Relaxed structures from a DFT study of CH2NC adsorbed on Cu(111)

They can include metastable forms and reference structures, such as a clean host or a free molecule. Learned potentials proposed many of the starting structures, and made any amorphous part.

A slab (C2Cu64H2N), relaxed in rev-vdW-DF2 with the first 32 atoms held:
69
Lattice="10.2041 0 0 -5.102 8.837 0 0 0 25" pbc="T T F"
Cu 1.276 0.736 6
Cu 3.826 0.736 6
Cu 6.378 0.736 6
Cu 8.929 0.736 6
Cu 0 2.946 6
Cu 2.551 2.946 6
Cu 5.102 2.946 6
Cu 7.653 2.946 6
Cu -1.276 5.155 6
Cu 1.275 5.155 6
Cu 3.826 5.155 6
Cu 6.378 5.155 6
Cu -2.551 7.364 6
Cu 0 7.364 6
Cu 2.551 7.364 6
Cu 5.102 7.364 6
Cu 0 0 8.083
Cu 2.551 0 8.083
Cu 5.102 0 8.083
Cu 7.653 0 8.083
Cu -1.276 2.209 8.083
Cu 1.275 2.209 8.083
Cu 3.826 2.209 8.083
Cu 6.378 2.209 8.083
Cu -2.551 4.418 8.083
Cu 0 4.418 8.083
Cu 2.551 4.418 8.083
Cu 5.102 4.418 8.083
Cu -3.827 6.628 8.083
Cu -1.276 6.628 8.083
Cu 1.276 6.628 8.083
Cu 3.826 6.628 8.083
Cu 2.527 1.487 10.137
Cu 5.07 1.488 10.145
Cu 7.621 1.492 10.146
Cu 6.343 3.701 10.149
Cu -2.585 5.912 10.149
Cu -0.033 5.91 10.146
Cu -1.305 8.121 10.145
Cu -0.027 1.489 10.151
Cu -1.307 3.7 10.153
Cu 1.248 3.697 10.151
Cu 3.791 3.718 10.174
Cu 2.526 5.909 10.15
Cu 5.066 5.912 10.155
Cu -3.875 8.114 10.173
Cu 1.262 8.109 10.168
Cu 3.798 8.114 10.15
Cu 1.252 0.777 12.206
Cu 3.793 0.756 12.214
Cu 6.34 0.757 12.211
Cu 8.892 0.791 12.193
Cu 2.505 2.946 12.206
Cu -0.042 2.97 12.218
Cu 5.071 2.953 12.207
Cu 7.613 2.967 12.216
Cu -1.315 5.179 12.216
Cu 1.21 5.159 12.193
Cu 6.361 5.165 12.199
Cu -2.573 7.388 12.207
Cu -0.037 7.386 12.211
Cu 3.761 5.121 12.277
Cu 2.51 7.388 12.26
Cu 5.098 7.438 12.276
C 3.961 6.551 13.604
N 3.861 6.611 14.831
C 3.714 6.698 16.1
H 2.838 7.205 16.509
H 4.465 6.264 16.764

A slab (C2Cu64H2N), relaxed in rev-vdW-DF2 with the first 32 atoms held:
69
Lattice="10.2041 0 0 -5.102 8.837 0 0 0 25" pbc="T T F"
Cu 1.276 0.736 6
Cu 3.826 0.736 6
Cu 6.378 0.736 6
Cu 8.929 0.736 6
Cu 0 2.946 6
Cu 2.551 2.946 6
Cu 5.102 2.946 6
Cu 7.653 2.946 6
Cu -1.276 5.155 6
Cu 1.275 5.155 6
Cu 3.826 5.155 6
Cu 6.378 5.155 6
Cu -2.551 7.364 6
Cu 0 7.364 6
Cu 2.551 7.364 6
Cu 5.102 7.364 6
Cu 0 0 8.083
Cu 2.551 0 8.083
Cu 5.102 0 8.083
Cu 7.653 0 8.083
Cu -1.276 2.209 8.083
Cu 1.275 2.209 8.083
Cu 3.826 2.209 8.083
Cu 6.378 2.209 8.083
Cu -2.551 4.418 8.083
Cu 0 4.418 8.083
Cu 2.551 4.418 8.083
Cu 5.102 4.418 8.083
Cu -3.827 6.628 8.083
Cu -1.276 6.628 8.083
Cu 1.276 6.628 8.083
Cu 3.826 6.628 8.083
Cu -0.024 1.482 10.134
Cu 2.517 1.491 10.143
Cu 5.07 1.491 10.145
Cu 7.627 1.488 10.137
Cu -1.304 3.687 10.127
Cu 3.792 3.702 10.148
Cu 6.346 3.701 10.145
Cu -0.032 5.91 10.138
Cu 5.069 5.912 10.143
Cu 1.257 8.123 10.127
Cu 3.807 8.117 10.134
Cu 1.238 3.726 10.185
Cu -2.581 5.933 10.181
Cu 2.494 5.902 10.185
Cu -3.836 8.106 10.184
Cu -1.326 8.106 10.181
Cu -1.331 5.083 12.131
Cu 0.035 7.448 12.131
Cu 1.235 0.772 12.209
Cu 3.786 0.785 12.193
Cu 6.35 0.782 12.197
Cu 8.894 0.756 12.204
Cu -0.042 2.922 12.194
Cu 7.6 2.947 12.197
Cu 2.514 2.974 12.217
Cu 5.057 2.972 12.215
Cu 3.784 5.173 12.217
Cu 6.315 5.166 12.193
Cu 2.551 7.413 12.194
Cu 5.051 7.382 12.209
Cu 1.222 5.186 12.386
Cu -2.629 7.409 12.415
C 0.039 5.869 13.771
N -0.89 6.406 14.306
C -2.101 7.105 14.415
H -2.856 6.498 14.931
H -1.953 8.062 14.931

A slab (C2Cu64H2N), relaxed in rev-vdW-DF2 with the first 32 atoms held:
69
Lattice="10.2041 0 0 -5.102 8.837 0 0 0 25" pbc="T T F"
Cu 1.276 0.736 6
Cu 3.826 0.736 6
Cu 6.378 0.736 6
Cu 8.929 0.736 6
Cu 0 2.946 6
Cu 2.551 2.946 6
Cu 5.102 2.946 6
Cu 7.653 2.946 6
Cu -1.276 5.155 6
Cu 1.275 5.155 6
Cu 3.826 5.155 6
Cu 6.378 5.155 6
Cu -2.551 7.364 6
Cu 0 7.364 6
Cu 2.551 7.364 6
Cu 5.102 7.364 6
Cu 0 0 8.083
Cu 2.551 0 8.083
Cu 5.102 0 8.083
Cu 7.653 0 8.083
Cu -1.276 2.209 8.083
Cu 1.275 2.209 8.083
Cu 3.826 2.209 8.083
Cu 6.378 2.209 8.083
Cu -2.551 4.418 8.083
Cu 0 4.418 8.083
Cu 2.551 4.418 8.083
Cu 5.102 4.418 8.083
Cu -3.827 6.628 8.083
Cu -1.276 6.628 8.083
Cu 1.276 6.628 8.083
Cu 3.826 6.628 8.083
Cu -0.041 1.489 10.138
Cu 2.514 1.492 10.132
Cu 5.09 1.488 10.148
Cu -1.312 3.695 10.136
Cu 1.236 3.695 10.134
Cu 3.796 3.7 10.144
Cu 6.353 3.704 10.147
Cu -0.032 5.907 10.135
Cu 2.521 5.907 10.143
Cu 1.252 8.131 10.142
Cu 3.806 8.124 10.145
Cu 7.59 1.474 10.202
Cu -2.586 5.929 10.181
Cu 5.075 5.913 10.152
Cu -3.834 8.107 10.18
Cu -1.318 8.109 10.174
Cu 3.765 0.849 12.13
Cu 0.03 7.322 12.136
Cu 1.221 0.776 12.185
Cu 8.892 0.756 12.215
Cu -0.044 2.965 12.206
Cu 2.498 2.991 12.199
Cu 5.071 3.009 12.194
Cu 7.617 2.969 12.209
Cu -1.308 5.152 12.186
Cu 1.251 5.155 12.197
Cu 3.791 5.177 12.213
Cu 6.332 5.171 12.208
Cu 2.556 7.368 12.191
Cu 5.059 7.384 12.214
Cu 6.336 0.763 12.401
Cu -2.614 7.362 12.409
C 5.149 0.051 13.759
N -0.879 8.361 14.315
C -2.094 7.672 14.415
H -1.961 6.715 14.937
H -2.852 8.287 14.917

A slab (C2Cu64H2N), relaxed in rev-vdW-DF2 with the first 32 atoms held:
69
Lattice="10.2041 0 0 -5.102 8.837 0 0 0 25" pbc="T T F"
Cu 1.276 0.736 6
Cu 3.826 0.736 6
Cu 6.378 0.736 6
Cu 8.929 0.736 6
Cu 0 2.946 6
Cu 2.551 2.946 6
Cu 5.102 2.946 6
Cu 7.653 2.946 6
Cu -1.276 5.155 6
Cu 1.275 5.155 6
Cu 3.826 5.155 6
Cu 6.378 5.155 6
Cu -2.551 7.364 6
Cu 0 7.364 6
Cu 2.551 7.364 6
Cu 5.102 7.364 6
Cu 0 0 8.083
Cu 2.551 0 8.083
Cu 5.102 0 8.083
Cu 7.653 0 8.083
Cu -1.276 2.209 8.083
Cu 1.275 2.209 8.083
Cu 3.826 2.209 8.083
Cu 6.378 2.209 8.083
Cu -2.551 4.418 8.083
Cu 0 4.418 8.083
Cu 2.551 4.418 8.083
Cu 5.102 4.418 8.083
Cu -3.827 6.628 8.083
Cu -1.276 6.628 8.083
Cu 1.276 6.628 8.083
Cu 3.826 6.628 8.083
Cu -0.031 1.49 10.142
Cu 2.525 1.488 10.146
Cu -1.302 3.698 10.141
Cu 1.245 3.7 10.142
Cu 3.794 3.702 10.145
Cu -3.86 8.119 10.146
Cu 1.243 8.119 10.133
Cu 5.086 1.481 10.167
Cu 7.614 1.49 10.163
Cu 6.348 3.7 10.152
Cu -2.582 5.908 10.152
Cu -0.034 5.917 10.163
Cu 2.513 5.922 10.163
Cu 5.071 5.909 10.152
Cu -1.29 8.11 10.167
Cu 3.781 8.118 10.163
Cu 1.241 0.756 12.209
Cu 3.769 0.77 12.206
Cu 8.924 0.776 12.198
Cu -0.035 2.966 12.21
Cu 2.517 2.966 12.209
Cu 5.061 2.981 12.207
Cu 7.622 2.989 12.205
Cu 1.239 5.139 12.198
Cu -1.328 5.161 12.205
Cu 3.79 5.178 12.212
Cu 6.334 5.18 12.221
Cu -2.602 7.382 12.207
Cu 5.063 7.384 12.212
Cu 6.377 0.805 12.275
Cu -0.059 7.33 12.275
Cu 2.514 7.385 12.259
C 1.052 8.23 13.616
N 1.147 8.175 14.842
C 1.281 8.098 16.114
H 2.153 7.595 16.536
H 0.522 8.536 16.766

A slab (C2Cu64H2N), relaxed in rev-vdW-DF2 with the first 32 atoms held:
69
Lattice="10.2041 0 0 -5.102 8.837 0 0 0 25" pbc="T T F"
Cu 1.276 0.736 6
Cu 3.826 0.736 6
Cu 6.378 0.736 6
Cu 8.929 0.736 6
Cu 0 2.946 6
Cu 2.551 2.946 6
Cu 5.102 2.946 6
Cu 7.653 2.946 6
Cu -1.276 5.155 6
Cu 1.275 5.155 6
Cu 3.826 5.155 6
Cu 6.378 5.155 6
Cu -2.551 7.364 6
Cu 0 7.364 6
Cu 2.551 7.364 6
Cu 5.102 7.364 6
Cu 0 0 8.083
Cu 2.551 0 8.083
Cu 5.102 0 8.083
Cu 7.653 0 8.083
Cu -1.276 2.209 8.083
Cu 1.275 2.209 8.083
Cu 3.826 2.209 8.083
Cu 6.378 2.209 8.083
Cu -2.551 4.418 8.083
Cu 0 4.418 8.083
Cu 2.551 4.418 8.083
Cu 5.102 4.418 8.083
Cu -3.827 6.628 8.083
Cu -1.276 6.628 8.083
Cu 1.276 6.628 8.083
Cu 3.826 6.628 8.083
Cu -0.03 1.488 10.143
Cu 5.071 1.485 10.141
Cu 7.622 1.487 10.148
Cu -1.307 3.696 10.145
Cu 6.346 3.696 10.145
Cu -2.582 5.916 10.136
Cu -0.04 5.915 10.128
Cu 2.52 5.91 10.135
Cu 5.084 5.92 10.125
Cu -3.856 8.129 10.137
Cu -1.31 8.13 10.139
Cu 2.516 1.511 10.18
Cu 1.266 3.692 10.182
Cu 3.774 3.689 10.176
Cu 1.267 8.098 10.189
Cu 3.772 8.101 10.19
Cu 1.155 5.211 12.134
Cu 3.873 5.21 12.119
Cu 1.228 0.748 12.203
Cu 3.797 0.751 12.207
Cu 6.345 0.754 12.214
Cu 8.883 0.757 12.208
Cu -0.059 2.951 12.191
Cu 5.088 2.953 12.188
Cu 7.616 2.963 12.214
Cu -1.337 5.176 12.198
Cu 6.366 5.174 12.197
Cu -2.591 7.39 12.205
Cu -0.081 7.406 12.2
Cu 5.102 7.407 12.201
Cu 2.513 2.921 12.405
Cu 2.52 7.377 12.407
C 2.505 5.987 13.761
N 2.513 4.92 14.312
C 2.523 3.525 14.41
H 1.627 3.159 14.93
H 3.435 3.171 14.908
